Relaxed crystal structures

InBi2 (P6/mmm), relaxed in r2SCAN+rVV10:
{"group": "P6/mmm", "cell": {"a": 5.642, "c": 3.319}, "sites": [["In", "1a", 0, 0, 0], ["Bi", "2d", "1/3", "2/3", 0.5]]}

NiBi2 (Fm-3m), relaxed in optB88-vdW:
{"group": "Fm-3m", "cell": {"a": 6.673}, "sites": [["Ni", "4a", 0, 0, 0], ["Bi", "8c", 0.25, 0.25, 0.25]]}

NaBi2 (Cmmm), relaxed in r2SCAN+rVV10:
{"group": "Cmmm", "cell": {"a": 14.675, "b": 4.954, "c": 4.799}, "sites": [["Na", "4g", 0.3376, 0, 0], ["Bi", "4h", 0.17, 0, 0.5], ["Bi", "2c", 0.5, 0, 0.5], ["Bi", "2a", 0, 0, 0]]}

NbBi2 (I4/mcm), relaxed in r2SCAN+rVV10:
{"group": "I4/mcm", "cell": {"a": 7.016, "c": 5.937}, "sites": [["Nb", "4a", 0, 0, 0.25], ["Bi", "8h", 0.1557, 0.6557, 0]]}

RhBi2 (Fm-3m), relaxed in r2SCAN+D3:
{"group": "Fm-3m", "cell": {"a": 6.645}, "sites": [["Rh", "4a", 0, 0, 0], ["Bi", "8c", 0.25, 0.25, 0.25]]}

InBi2 (P-3m1), relaxed in LDA:
{"group": "P-3m1", "cell": {"a": 4.434, "c": 5.325}, "sites": [["In", "1a", 0, 0, 0], ["Bi", "2d", "1/3", "2/3", 0.3201]]}

PbBi2 (P-3m1), relaxed in r2SCAN+rVV10:
{"group": "P-3m1", "cell": {"a": 4.522, "c": 5.666}, "sites": [["Pb", "1a", 0, 0, 0], ["Bi", "2d", "1/3", "2/3", 0.3353]]}

NaBi2 (P6/mmm), relaxed in r2SCAN+rVV10:
{"group": "P6/mmm", "cell": {"a": 5.633, "c": 3.341}, "sites": [["Na", "1a", 0, 0, 0], ["Bi", "2d", "1/3", "2/3", 0.5]]}

TlBi2 (Cmmm), no spin, relaxed in r2SCAN+rVV10:
{"group": "Cmmm", "cell": {"a": 5.624, "b": 9.93, "c": 3.356}, "sites": [["Tl", "2a", 0, 0, 0], ["Bi", "4j", 0, 0.3336, 0.5]]}
